Relaxed structures from a DFT study of these cases:
- tricarbonyl(2,3-dimethylbutadiene)ruthenium adsorbed on a full inhibitor layer of 3-hexyne (bound by hexyne → C6H9* + ½ H2; 3.2 per nm²) on bare Ru(0001)
- the reaction Ru(dmbd)(CO)3 → Ru(dmbd)(CO)2* + CO* (Ru(dmbd)(CO)3 = tricarbonyl(2,3-dimethylbutadiene)ruthenium) at a full inhibitor layer of 3-hexyne (bound by hexyne → C6H9* + ½ H2; 3.2 per nm²) on bare Ru(0001)
- the reaction Ru(dmbd)(CO)3 → C9H9O3Ru* + H* (by C-H scission; Ru(dmbd)(CO)3 = tricarbonyl(2,3-dimethylbutadiene)ruthenium) at a full inhibitor layer of 3-hexyne (bound by hexyne → C6H9* + ½ H2; 3.2 per nm²) on bare Ru(0001)
- tricarbonyl(2,3-dimethylbutadiene)ruthenium adsorbed on a full inhibitor layer of 3-hexyne (bound by hexyne → C6H9* + ½ H2; 3.2 per nm²), less one molecule per cell, on bare Ru(0001)
- the reaction Ru(dmbd)(CO)3 → C9H9O3Ru* + H* (by C-H scission; Ru(dmbd)(CO)3 = tricarbonyl(2,3-dimethylbutadiene)ruthenium) at a full inhibitor layer of 3-hexyne (bound by hexyne → C6H9* + ½ H2; 3.2 per nm²), less one molecule per cell, on bare Ru(0001)

They can include metastable forms and reference structures, such as a clean host or a free molecule. Learned potentials proposed many of the starting structures, and made any amorphous part.

A slab (C30H45Ru100), relaxed in r2SCAN+rVV10 with the first 50 atoms held:
175
Lattice="13.485 0 0 -6.7425 11.6784 0 0 0 25" pbc="T T F"
Ru 0 1.557 6
Ru 2.697 1.557 6
Ru 5.394 1.557 6
Ru 8.091 1.557 6
Ru 10.788 1.557 6
Ru -1.349 3.893 6
Ru 1.348 3.893 6
Ru 4.045 3.893 6
Ru 6.742 3.893 6
Ru 9.439 3.893 6
Ru -2.697 6.229 6
Ru 0 6.229 6
Ru 2.697 6.229 6
Ru 5.394 6.229 6
Ru 8.091 6.229 6
Ru -4.046 8.564 6
Ru -1.349 8.564 6
Ru 1.348 8.564 6
Ru 4.045 8.564 6
Ru 6.742 8.564 6
Ru -5.394 10.9 6
Ru -2.697 10.9 6
Ru 0 10.9 6
Ru 2.697 10.9 6
Ru 5.394 10.9 6
Ru 1.348 0.779 8.126
Ru 4.045 0.779 8.126
Ru 6.742 0.779 8.126
Ru 9.439 0.779 8.126
Ru 12.136 0.779 8.126
Ru 0 3.114 8.126
Ru 2.697 3.114 8.126
Ru 5.394 3.114 8.126
Ru 8.091 3.114 8.126
Ru 10.788 3.114 8.126
Ru -1.349 5.45 8.126
Ru 1.348 5.45 8.126
Ru 4.045 5.45 8.126
Ru 6.742 5.45 8.126
Ru 9.439 5.45 8.126
Ru -2.697 7.786 8.126
Ru 0 7.786 8.126
Ru 2.697 7.786 8.126
Ru 5.394 7.786 8.126
Ru 8.091 7.786 8.126
Ru -4.046 10.121 8.126
Ru -1.349 10.121 8.126
Ru 1.348 10.121 8.126
Ru 4.045 10.121 8.126
Ru 6.742 10.121 8.126
Ru -0.01 1.548 10.239
Ru 8.093 1.561 10.248
Ru 10.792 1.562 10.235
Ru -1.353 3.889 10.231
Ru 1.343 3.898 10.203
Ru 4.044 3.877 10.228
Ru 9.438 3.908 10.232
Ru 0.001 6.239 10.244
Ru 2.7 6.207 10.234
Ru -4.044 8.559 10.213
Ru -1.34 8.57 10.235
Ru 1.358 8.567 10.235
Ru 4.04 8.559 10.234
Ru -2.702 10.896 10.247
Ru 0.009 10.904 10.232
Ru 2.697 10.917 10.249
Ru 2.703 1.567 10.25
Ru 5.407 1.572 10.252
Ru 6.729 3.877 10.255
Ru -2.694 6.24 10.262
Ru 5.384 6.209 10.267
Ru 8.099 6.237 10.269
Ru 6.74 8.575 10.252
Ru -5.389 10.88 10.252
Ru 5.394 10.901 10.251
Ru 4.008 0.75 12.278
Ru 1.365 0.754 12.273
Ru 9.476 0.821 12.344
Ru 2.692 3.077 12.33
Ru 8.073 3.13 12.33
Ru 1.333 5.442 12.264
Ru -1.311 5.467 12.282
Ru 6.751 5.484 12.295
Ru 2.671 7.715 12.348
Ru -2.613 7.756 12.346
Ru 0.002 7.776 12.346
Ru 5.441 7.778 12.287
Ru -1.344 10.125 12.262
Ru 1.311 10.136 12.343
Ru 6.724 10.152 12.292
Ru 6.776 0.727 12.383
Ru 12.131 0.749 12.396
Ru 0.036 3.124 12.35
Ru 10.749 3.185 12.351
Ru 4.045 5.512 12.389
Ru 9.472 5.514 12.361
Ru 8.007 7.754 12.385
Ru -4.033 10.14 12.366
Ru 4.054 10.117 12.387
Ru 5.414 3.111 12.723
C -1.318 2.371 13.823
C -4.074 8.504 13.782
C 2.669 9.164 13.802
C 10.91 1.76 13.923
C -3.958 7.097 13.914
C 1.352 8.639 13.897
C 4.26 4.223 14.05
C 6.466 1.957 14.081
C 3.573 3.019 14.125
C 7.131 3.169 14.139
C -0.239 3.036 14.488
C -4.046 9.757 14.501
C 3.681 9.855 14.53
H 5.293 0.259 14.581
C 6.294 0.688 14.631
C 4.368 5.516 14.592
H 5.368 5.923 14.733
H -1.266 4.918 14.754
H 7.316 9.853 14.768
H -1.288 7.95 14.902
H 5.197 8.339 14.899
H 2.767 1.288 15.05
H 0.491 2.374 14.95
H -3.101 9.985 14.995
H 3.312 10.777 14.965
H 9.164 1.544 15.102
H 0.466 4.987 15.077
H 7.295 5.058 15.112
H -0.933 9.656 15.099
C -0.423 4.361 15.189
H 9.586 5.368 15.163
C -5.263 10.242 15.247
H -5.335 11.333 15.245
C 10.241 1.557 15.263
C 3.365 2.157 15.343
C 9.679 6.448 15.274
C 0.796 8.369 15.291
C 7.344 3.996 15.372
H 2.386 5.538 15.402
H 3.201 7.1 15.449
C 4.706 9.181 15.402
H 1.138 11.095 15.407
H 0.979 7.318 15.528
C -0.684 8.659 15.473
C 3.344 6.03 15.564
H -2.776 6.623 15.608
H 10.513 0.573 15.652
H 4.33 1.763 15.675
H 8.384 3.829 15.672
H 5.478 9.898 15.682
C 7.15 0.149 15.754
H 7.692 7.038 15.929
H 10.506 3.604 15.952
H 1.383 8.955 16.01
H 1.799 3.386 16.247
H 7.698 0.949 16.253
C 10.599 2.586 16.33
H 5.393 3.896 16.314
H -0.622 4.248 16.262
C 8.707 6.966 16.33
H 4.255 8.805 16.33
H -5.272 9.91 16.294
C 2.711 2.865 16.531
H -0.966 8.601 16.528
H -0.22 11.339 16.503
C 6.435 3.698 16.559
H 3.656 5.843 16.6
H 11.624 2.449 16.674
H -4.489 7.96 16.669
H 6.514 2.657 16.874
H 3.384 3.597 16.977
H 9.936 2.475 17.193
H 8.69 6.301 17.197
H 2.459 2.131 17.3
H 6.709 4.329 17.408

A slab (C39H55O3Ru101), relaxed in r2SCAN+rVV10 with the first 50 atoms held:
198
Lattice="13.485 0 0 -6.7425 11.6784 0 0 0 30" pbc="T T F"
Ru 0 1.557 6
Ru 2.697 1.557 6
Ru 5.394 1.557 6
Ru 8.091 1.557 6
Ru 10.788 1.557 6
Ru -1.349 3.893 6
Ru 1.348 3.893 6
Ru 4.045 3.893 6
Ru 6.742 3.893 6
Ru 9.439 3.893 6
Ru -2.697 6.229 6
Ru 0 6.229 6
Ru 2.697 6.229 6
Ru 5.394 6.229 6
Ru 8.091 6.229 6
Ru -4.046 8.564 6
Ru -1.349 8.564 6
Ru 1.348 8.564 6
Ru 4.045 8.564 6
Ru 6.742 8.564 6
Ru -5.394 10.9 6
Ru -2.697 10.9 6
Ru 0 10.9 6
Ru 2.697 10.9 6
Ru 5.394 10.9 6
Ru 1.348 0.779 8.126
Ru 4.045 0.779 8.126
Ru 6.742 0.779 8.126
Ru 9.439 0.779 8.126
Ru 12.136 0.779 8.126
Ru 0 3.114 8.126
Ru 2.697 3.114 8.126
Ru 5.394 3.114 8.126
Ru 8.091 3.114 8.126
Ru 10.788 3.114 8.126
Ru -1.349 5.45 8.126
Ru 1.348 5.45 8.126
Ru 4.045 5.45 8.126
Ru 6.742 5.45 8.126
Ru 9.439 5.45 8.126
Ru -2.697 7.786 8.126
Ru 0 7.786 8.126
Ru 2.697 7.786 8.126
Ru 5.394 7.786 8.126
Ru 8.091 7.786 8.126
Ru -4.046 10.121 8.126
Ru -1.349 10.121 8.126
Ru 1.348 10.121 8.126
Ru 4.045 10.121 8.126
Ru 6.742 10.121 8.126
Ru -0.009 1.568 10.236
Ru 8.081 1.557 10.245
Ru 10.798 1.564 10.235
Ru -1.336 3.898 10.238
Ru 1.343 3.901 10.205
Ru 4.05 3.878 10.22
Ru 9.436 3.895 10.234
Ru -2.704 6.23 10.236
Ru 2.702 6.21 10.233
Ru 8.089 6.232 10.234
Ru -4.04 8.556 10.238
Ru -1.343 8.568 10.237
Ru 1.351 8.567 10.238
Ru 4.041 8.557 10.229
Ru 6.743 8.569 10.247
Ru -0.002 10.906 10.246
Ru 2.696 10.902 10.237
Ru 5.4 10.891 10.227
Ru 2.704 1.578 10.25
Ru 5.414 1.575 10.256
Ru 6.729 3.874 10.255
Ru -0.007 6.237 10.256
Ru 5.391 6.212 10.263
Ru -5.4 10.886 10.263
Ru -2.69 10.895 10.25
Ru 4.026 0.747 12.279
Ru 1.375 0.753 12.295
Ru 9.441 0.777 12.293
Ru 2.733 3.074 12.317
Ru 8.096 3.127 12.332
Ru 10.795 3.116 12.306
Ru 1.309 5.437 12.269
Ru 9.449 5.432 12.333
Ru -1.316 5.459 12.305
Ru 6.765 5.492 12.288
Ru 0.015 7.776 12.337
Ru 5.436 7.773 12.28
Ru -1.381 10.109 12.281
Ru 1.313 10.141 12.347
Ru 6.736 10.121 12.309
Ru -4.005 10.159 12.308
Ru 6.769 0.722 12.405
Ru 12.1 0.765 12.353
Ru 0.071 3.111 12.399
Ru 4.036 5.518 12.372
Ru 2.665 7.728 12.351
Ru -2.653 7.76 12.379
Ru 8.065 7.806 12.391
Ru 4.062 10.128 12.356
Ru 5.448 3.124 12.718
H -5.423 10.929 13.369
C 2.696 9.188 13.809
C 1.377 8.687 13.908
C -1.012 1.975 13.962
C 11.098 1.98 13.965
C 4.177 4.199 14.001
C -3.116 6.228 13.988
C -3.911 7.357 13.968
C 6.546 2.069 14.114
C 3.664 2.916 14.099
C 7.218 3.279 14.154
H 0.981 1.628 14.516
C 0.194 2.389 14.531
C 3.76 9.843 14.499
H 5.41 0.367 14.64
C 4.17 5.495 14.566
C 8.551 8.108 14.573
H 5.106 8.167 14.648
H -4.734 9.177 14.614
C 6.409 0.793 14.661
H 9.488 0.809 14.721
H 5.129 5.942 14.809
H 7.911 5.114 14.949
H -1.256 5.815 14.944
H -1.352 8.23 14.893
H 2.075 5.659 15.011
H 3.474 10.754 15.014
C 10.194 1.574 15.081
H -2.463 4.569 15.114
C -2.327 5.655 15.143
H -0.832 9.894 15.053
H 3.657 1.055 15.172
C 4.843 9.08 15.202
H 9.548 2.428 15.29
C 7.318 4.263 15.292
C 0.769 8.443 15.283
H 5.749 9.684 15.288
C 3.49 2.123 15.359
C 3.039 5.942 15.446
H 6.805 7.084 15.37
C -0.676 8.886 15.444
H 6.313 4.643 15.49
H 0.832 7.374 15.505
H 1.139 11.099 15.488
H 2.434 2.167 15.629
H 3.048 7.026 15.554
C 0.271 3.303 15.725
H 1.156 3.937 15.686
C 7.699 7.604 15.714
C 7.272 0.276 15.787
H -0.604 3.944 15.793
H -5.728 10.93 15.897
H 1.4 8.947 16.027
H 11.636 0.319 16.109
H 7.936 1.048 16.166
H 4.548 8.77 16.215
C 10.91 1.102 16.339
H 8.253 6.914 16.347
H 7.379 8.44 16.338
H -3.539 9.69 16.305
H 5.374 2.478 16.38
H 3.104 5.506 16.45
C -2.674 6.192 16.528
H -2.732 7.281 16.542
H -0.959 8.878 16.498
C 4.306 2.601 16.553
H 0.334 2.707 16.644
H 8.933 3.564 16.614
C 7.867 3.788 16.642
H -0.106 11.624 16.615
H 11.454 1.931 16.798
H 4.12 3.656 16.759
H 9.856 5.798 16.873
C -5.591 11.386 16.87
H 7.341 2.909 17.013
H -2.331 10.836 16.979
H 10.202 0.714 17.075
C -3.302 10.366 17.124
H 0.321 0.261 17.287
H -1.913 5.889 17.252
H 4.034 2.032 17.442
H 7.726 4.586 17.375
C -4.397 11.252 17.539
H 4.777 0.221 18.662
C 2.6 0.156 18.853
O 8.451 7.093 18.867
C -4.491 8.107 18.924
H 1.372 1.867 19.205
Ru -3.486 9.707 19.208
C 3.938 0.134 19.342
O -0.713 8.472 19.274
C -1.768 8.928 19.259
H 0.559 0.334 19.534
C 1.513 0.856 19.608
H 4.111 0.565 20.322
H 1.774 0.961 20.661
C -3.907 9.68 21.078
O -4.152 9.723 22.197

A slab (C39H55O3Ru101), relaxed in r2SCAN+rVV10 with the first 50 atoms held:
198
Lattice="13.485 0 0 -6.7425 11.6784 0 0 0 30" pbc="T T F"
Ru 0 1.557 6
Ru 2.697 1.557 6
Ru 5.394 1.557 6
Ru 8.091 1.557 6
Ru 10.788 1.557 6
Ru -1.349 3.893 6
Ru 1.348 3.893 6
Ru 4.045 3.893 6
Ru 6.742 3.893 6
Ru 9.439 3.893 6
Ru -2.697 6.229 6
Ru 0 6.229 6
Ru 2.697 6.229 6
Ru 5.394 6.229 6
Ru 8.091 6.229 6
Ru -4.046 8.564 6
Ru -1.349 8.564 6
Ru 1.348 8.564 6
Ru 4.045 8.564 6
Ru 6.742 8.564 6
Ru -5.394 10.9 6
Ru -2.697 10.9 6
Ru 0 10.9 6
Ru 2.697 10.9 6
Ru 5.394 10.9 6
Ru 1.348 0.779 8.126
Ru 4.045 0.779 8.126
Ru 6.742 0.779 8.126
Ru 9.439 0.779 8.126
Ru 12.136 0.779 8.126
Ru 0 3.114 8.126
Ru 2.697 3.114 8.126
Ru 5.394 3.114 8.126
Ru 8.091 3.114 8.126
Ru 10.788 3.114 8.126
Ru -1.349 5.45 8.126
Ru 1.348 5.45 8.126
Ru 4.045 5.45 8.126
Ru 6.742 5.45 8.126
Ru 9.439 5.45 8.126
Ru -2.697 7.786 8.126
Ru 0 7.786 8.126
Ru 2.697 7.786 8.126
Ru 5.394 7.786 8.126
Ru 8.091 7.786 8.126
Ru -4.046 10.121 8.126
Ru -1.349 10.121 8.126
Ru 1.348 10.121 8.126
Ru 4.045 10.121 8.126
Ru 6.742 10.121 8.126
Ru -0.013 1.565 10.241
Ru 8.082 1.557 10.241
Ru 10.797 1.561 10.238
Ru -1.335 3.895 10.236
Ru 1.349 3.897 10.212
Ru 4.05 3.876 10.23
Ru 9.438 3.896 10.23
Ru -2.703 6.229 10.235
Ru 2.699 6.214 10.236
Ru 8.089 6.235 10.234
Ru -4.04 8.547 10.232
Ru -1.34 8.567 10.236
Ru 1.354 8.563 10.236
Ru 4.044 8.557 10.229
Ru 6.745 8.572 10.248
Ru -0.005 10.906 10.237
Ru 2.697 10.906 10.236
Ru 5.402 10.894 10.231
Ru 2.703 1.58 10.263
Ru 5.417 1.577 10.251
Ru 6.724 3.875 10.259
Ru -0.007 6.236 10.254
Ru 5.391 6.214 10.261
Ru -5.402 10.889 10.268
Ru -2.695 10.893 10.259
Ru 1.358 0.748 12.297
Ru 4.03 0.746 12.29
Ru 9.44 0.782 12.291
Ru 2.739 3.101 12.343
Ru 8.092 3.121 12.326
Ru 10.796 3.114 12.305
Ru 1.315 5.437 12.272
Ru 9.443 5.436 12.334
Ru -1.309 5.455 12.302
Ru 6.777 5.494 12.285
Ru 0.018 7.773 12.338
Ru 5.439 7.774 12.28
Ru -4.019 10.14 12.298
Ru -1.363 10.105 12.278
Ru 1.305 10.136 12.337
Ru 6.733 10.129 12.289
Ru 6.762 0.724 12.392
Ru 12.09 0.759 12.378
Ru 0.076 3.113 12.384
Ru 4.049 5.533 12.371
Ru 2.676 7.733 12.354
Ru -2.641 7.751 12.367
Ru 8.063 7.818 12.395
Ru 4.053 10.135 12.356
Ru 5.448 3.14 12.736
H -4.032 11.641 13.406
C 2.662 9.249 13.802
C 1.379 8.661 13.901
C -1.005 1.987 13.96
C 11.107 2.037 14.001
C 4.277 4.302 14.039
C -3.153 6.244 13.994
C -3.883 7.42 13.96
C 6.514 2.01 14.109
C 3.639 3.078 14.159
C 7.224 3.196 14.158
H 0.99 1.614 14.499
C 0.219 2.394 14.497
C 8.598 8.206 14.55
C 3.687 9.964 14.493
H 5.373 0.291 14.608
C 6.367 0.731 14.647
C 4.357 5.607 14.566
H -4.678 9.279 14.566
H 5.344 6.044 14.706
H 5.085 8.357 14.781
H 9.417 1.104 14.898
H -1.326 8.111 14.889
H 3.359 10.901 14.936
H -1.32 5.878 15.03
H -2.471 4.573 15.093
H -0.863 9.787 15.057
C 10.244 1.759 15.192
H 8.383 4.625 15.201
C -2.39 5.661 15.162
C 7.438 4.094 15.347
H 6.667 4.868 15.321
H 2.344 5.684 15.305
C 0.787 8.392 15.279
C 4.772 9.285 15.275
H 5.648 9.934 15.343
C 3.504 2.31 15.446
H 9.75 2.704 15.443
H 3.201 7.219 15.381
C -0.672 8.783 15.444
H 1.134 11.031 15.382
H 4.231 1.496 15.453
H 2.543 1.795 15.481
H 1.181 4.028 15.509
C 3.313 6.145 15.504
H 0.89 7.324 15.491
C 0.336 3.355 15.65
C 7.25 0.172 15.737
H 7.574 6.671 15.659
C 7.798 7.733 15.731
H -0.565 3.955 15.754
H 6.868 8.283 15.829
H -5.724 10.784 15.913
H 1.4 8.913 16.025
H 11.585 0.335 16.136
H 7.895 0.937 16.157
H 4.457 9.035 16.298
H -3.468 9.654 16.281
C 10.982 1.205 16.404
H 3.584 5.956 16.548
C -2.84 6.139 16.538
H -0.956 8.764 16.498
H 0.5 2.805 16.584
H -2.806 7.226 16.617
H -0.107 11.455 16.551
C 3.695 3.145 16.71
C 7.398 3.446 16.732
H 4.602 3.749 16.655
H 8.363 7.896 16.652
H 11.657 1.956 16.82
H 6.533 2.791 16.846
H 9.626 5.819 16.755
H -2.265 10.894 16.761
C -5.537 11.342 16.822
H 8.293 2.858 16.936
H 2.858 3.821 16.877
C -3.205 10.409 17.016
H 0.387 0.24 17.234
H 10.281 0.909 17.189
H -2.188 5.726 17.312
C -4.301 11.298 17.422
H 7.337 4.221 17.499
H 3.776 2.491 17.578
H 4.912 0.451 18.296
C 2.76 0.326 18.658
H 1.5 2.025 18.939
C 4.131 0.391 19.046
O 8.844 7.235 19.095
C -4.153 8.277 19.064
O -0.369 8.912 19.214
C -1.459 9.279 19.199
Ru -3.223 9.947 19.158
C 1.703 1.061 19.422
H 0.765 0.507 19.464
H 4.358 0.918 19.967
H 2.033 1.271 20.44
C -3.551 10.075 21.045
O -3.749 10.214 22.165

A slab (C30H45Ru100), relaxed in r2SCAN+rVV10 with the first 50 atoms held:
175
Lattice="13.485 0 0 -6.7425 11.6784 0 0 0 25" pbc="T T F"
Ru 0 1.557 6
Ru 2.697 1.557 6
Ru 5.394 1.557 6
Ru 8.091 1.557 6
Ru 10.788 1.557 6
Ru -1.349 3.893 6
Ru 1.348 3.893 6
Ru 4.045 3.893 6
Ru 6.742 3.893 6
Ru 9.439 3.893 6
Ru -2.697 6.229 6
Ru 0 6.229 6
Ru 2.697 6.229 6
Ru 5.394 6.229 6
Ru 8.091 6.229 6
Ru -4.046 8.564 6
Ru -1.349 8.564 6
Ru 1.348 8.564 6
Ru 4.045 8.564 6
Ru 6.742 8.564 6
Ru -5.394 10.9 6
Ru -2.697 10.9 6
Ru 0 10.9 6
Ru 2.697 10.9 6
Ru 5.394 10.9 6
Ru 1.348 0.779 8.126
Ru 4.045 0.779 8.126
Ru 6.742 0.779 8.126
Ru 9.439 0.779 8.126
Ru 12.136 0.779 8.126
Ru 0 3.114 8.126
Ru 2.697 3.114 8.126
Ru 5.394 3.114 8.126
Ru 8.091 3.114 8.126
Ru 10.788 3.114 8.126
Ru -1.349 5.45 8.126
Ru 1.348 5.45 8.126
Ru 4.045 5.45 8.126
Ru 6.742 5.45 8.126
Ru 9.439 5.45 8.126
Ru -2.697 7.786 8.126
Ru 0 7.786 8.126
Ru 2.697 7.786 8.126
Ru 5.394 7.786 8.126
Ru 8.091 7.786 8.126
Ru -4.046 10.121 8.126
Ru -1.349 10.121 8.126
Ru 1.348 10.121 8.126
Ru 4.045 10.121 8.126
Ru 6.742 10.121 8.126
Ru -0.011 1.564 10.236
Ru 5.411 1.575 10.248
Ru 8.081 1.558 10.24
Ru 10.796 1.561 10.234
Ru -1.335 3.895 10.236
Ru 1.348 3.899 10.211
Ru 4.051 3.877 10.23
Ru 9.437 3.898 10.226
Ru -2.704 6.23 10.233
Ru 2.702 6.212 10.238
Ru 8.086 6.238 10.238
Ru -4.043 8.554 10.239
Ru -1.342 8.569 10.236
Ru 1.353 8.564 10.237
Ru 4.043 8.557 10.232
Ru -0.005 10.906 10.24
Ru 2.696 10.906 10.236
Ru 5.403 10.893 10.232
Ru 2.704 1.578 10.261
Ru 6.723 3.878 10.259
Ru -0.007 6.238 10.254
Ru 5.39 6.213 10.266
Ru 6.745 8.572 10.253
Ru -5.4 10.885 10.264
Ru -2.696 10.895 10.255
Ru 1.373 0.738 12.278
Ru 4.011 0.741 12.283
Ru 9.439 0.783 12.289
Ru 2.733 3.086 12.336
Ru 8.093 3.126 12.322
Ru 10.794 3.117 12.302
Ru 1.311 5.441 12.271
Ru 9.442 5.439 12.332
Ru -1.308 5.456 12.299
Ru 6.775 5.497 12.29
Ru 0.015 7.775 12.34
Ru 5.44 7.774 12.284
Ru -1.377 10.114 12.279
Ru 1.304 10.139 12.341
Ru 6.745 10.137 12.291
Ru -4.018 10.163 12.289
Ru 6.767 0.726 12.391
Ru 12.092 0.76 12.372
Ru 0.075 3.111 12.385
Ru 4.047 5.525 12.383
Ru 2.673 7.731 12.359
Ru -2.643 7.755 12.369
Ru 8.067 7.827 12.419
Ru 4.054 10.135 12.358
Ru 5.449 3.136 12.738
C 2.668 9.226 13.805
C 1.366 8.673 13.905
C -1.007 1.986 13.954
C 11.105 2.032 13.992
C 4.251 4.262 14.041
C -3.162 6.244 13.995
C -3.871 7.433 13.974
C 6.528 2.025 14.11
C 3.635 3.025 14.145
C 7.233 3.215 14.154
H 0.986 1.593 14.469
C 0.224 2.382 14.486
C 3.697 9.94 14.495
H 5.414 0.285 14.588
C 6.396 0.747 14.65
C 4.316 5.565 14.581
C 8.634 8.237 14.58
H -4.625 9.308 14.604
H 5.299 6.006 14.737
H 5.101 8.329 14.765
H 9.433 1.054 14.87
H -1.343 8.148 14.932
H -1.322 5.881 15.02
H 3.369 10.869 14.954
H -2.458 4.559 15.063
C -2.389 5.647 15.149
H -0.864 9.822 15.082
C 10.235 1.738 15.172
H 8.375 4.675 15.17
C 7.444 4.125 15.336
H 6.656 4.882 15.319
H 2.282 5.669 15.258
C 0.78 8.414 15.288
C 4.788 9.255 15.264
H 5.665 9.905 15.323
H 4.19 1.374 15.366
H 2.514 1.754 15.441
C 3.5 2.218 15.411
H 9.709 2.668 15.409
H 3.184 7.168 15.439
H 1.132 11.04 15.43
H 1.257 3.941 15.538
C 3.259 6.086 15.512
H 0.874 7.345 15.502
C -0.676 8.82 15.473
C 0.36 3.333 15.644
H -0.497 4 15.701
H 7.557 6.719 15.665
C 7.262 0.203 15.759
C 7.833 7.768 15.765
H 6.926 8.352 15.884
H 1.408 8.931 16.025
H 11.603 0.358 16.14
H 7.922 0.966 16.16
H 4.482 8.998 16.289
C 10.972 1.211 16.397
C -2.835 6.091 16.539
H -0.942 8.807 16.534
H 0.437 2.786 16.592
H 3.487 5.835 16.554
H -2.798 7.176 16.639
H -0.11 11.524 16.58
C 3.748 2.986 16.708
C 7.443 3.486 16.726
H 4.664 3.573 16.652
H 9.629 5.767 16.746
H 8.414 7.879 16.686
H 11.618 1.985 16.817
H 6.606 2.8 16.853
H 8.361 2.933 16.926
H 2.931 3.671 16.93
H 10.269 0.898 17.173
H -2.181 5.656 17.298
H 3.838 2.291 17.546
H 7.358 4.265 17.488
